Relaxed structures from a DFT study of S on Si's site in CoSi (P213)

They can include metastable forms and reference structures, such as a clean host or a free molecule. Learned potentials proposed many of the starting structures, and made any amorphous part.

A periodic cell (Co64SSi63), relaxed in PBEsol:
128
Lattice="0 8.7707 8.7707 8.7707 0 8.7707 8.7707 8.7707 0" pbc="T T T"
Co 0.642 0.644 0.643
Co 5.016 5.026 0.645
Co 3.74 2.855 1.604
Co 8.129 7.219 1.555
Co 5.942 8.139 2.83
Co 10.332 8.143 2.839
Co 1.602 3.742 2.854
Co 5.901 3.734 2.85
Si 5.098 5.937 2.854
Si 9.454 10.274 2.882
Co 2.853 1.604 3.741
S 3.674 3.677 3.675
Co 2.85 5.901 3.733
Co 7.214 5.935 3.743
Si 8.083 8.084 3.698
Co 7.219 10.325 3.745
Co 5.024 0.646 5.017
Co 0.644 5.018 5.025
Co 4.981 4.983 4.981
Co 9.406 5.024 5.022
Co 5.021 9.408 5.023
Co 9.406 9.414 5.026
Si 5.936 2.855 5.098
Si 5.883 7.258 5.069
Si 10.273 7.264 5.07
Si 10.221 11.628 5.111
Co 8.138 2.832 5.942
Co 3.732 2.852 5.9
Si 2.854 5.1 5.937
Si 7.256 5.07 5.883
Co 3.743 7.215 5.934
Co 8.122 7.216 5.932
Co 12.515 7.225 5.929
Si 7.254 9.452 5.89
Si 11.648 9.463 5.885
Co 8.106 11.601 5.95
Co 5.933 3.744 7.214
Co 10.324 3.746 7.219
Co 1.555 8.131 7.218
Co 5.931 8.124 7.215
Co 10.317 8.138 7.209
Co 14.708 8.137 7.211
Co 5.929 12.517 7.224
Co 10.314 12.513 7.229
Si 5.068 5.884 7.256
Si 9.451 5.891 7.255
Si 5.07 10.275 7.263
Si 9.444 10.275 7.273
Si 13.836 10.284 7.256
Si 9.449 14.664 7.276
Co 7.217 1.556 8.13
Si 8.083 3.699 8.084
Co 2.83 5.943 8.138
Co 7.215 5.933 8.123
Co 11.599 5.951 8.106
Si 3.697 8.085 8.083
Si 8.079 8.08 8.079
Si 12.467 8.094 8.072
Co 2.839 10.333 8.142
Co 7.209 10.319 8.136
Co 11.603 10.33 8.119
Si 8.071 12.469 8.093
Si 12.468 12.468 8.076
Co 7.21 14.71 8.136
Co 5.023 5.023 9.406
Co 9.413 5.027 9.407
Si 10.274 7.275 9.445
Si 14.662 7.277 9.449
Co 5.026 9.408 9.413
Co 9.41 9.412 9.41
Co 13.794 9.417 9.404
Co 9.403 13.796 9.415
Si 10.272 2.883 9.455
Si 5.89 7.256 9.451
Si 5.884 11.649 9.462
Si 10.271 11.649 9.46
Si 14.66 11.65 9.457
Si 10.273 16.038 9.462
Si 11.626 5.113 10.222
Co 8.142 2.84 10.332
Si 7.263 5.071 10.274
Co 3.745 7.221 10.324
Co 8.136 7.21 10.317
Co 12.511 7.23 10.314
Si 7.273 9.446 10.274
Si 2.881 9.456 10.273
Si 11.648 9.461 10.272
Si 16.037 9.463 10.274
Co 8.118 11.604 10.328
Co 12.512 11.603 10.319
Si 7.256 13.837 10.283
Si 11.649 13.841 10.277
Si 9.462 5.886 11.648
Co 5.949 8.107 11.6
Co 10.328 8.12 11.603
Si 5.111 10.223 11.627
Si 9.46 10.273 11.648
Si 13.839 10.279 11.649
Co 10.319 12.514 11.602
Co 14.706 12.513 11.601
Si 9.456 14.662 11.649
Si 13.842 14.655 11.648
Co 7.224 5.93 12.516
Si 8.093 8.073 12.468
Si 12.466 8.077 12.469
Co 7.229 10.315 12.512
Co 11.602 10.32 12.513
Si 8.076 12.47 12.467
Si 12.466 12.467 12.466
Si 16.846 12.47 12.475
Co 11.6 14.708 12.512
Si 12.475 16.848 12.469
Si 10.283 7.257 13.836
Co 9.415 9.405 13.795
Si 14.653 11.649 13.842
Si 10.277 11.65 13.84
Co 13.794 13.796 13.795
Si 14.665 16.031 13.842
Co 8.136 7.212 14.708
Si 7.276 9.45 14.662
Si 11.649 9.458 14.661
Co 12.512 11.602 14.707
Si 11.648 13.844 14.654
Si 16.029 13.843 14.666
Si 9.462 10.275 16.037
Si 13.841 14.667 16.03
Si 12.468 12.476 16.847
Si 16.854 16.856 16.855
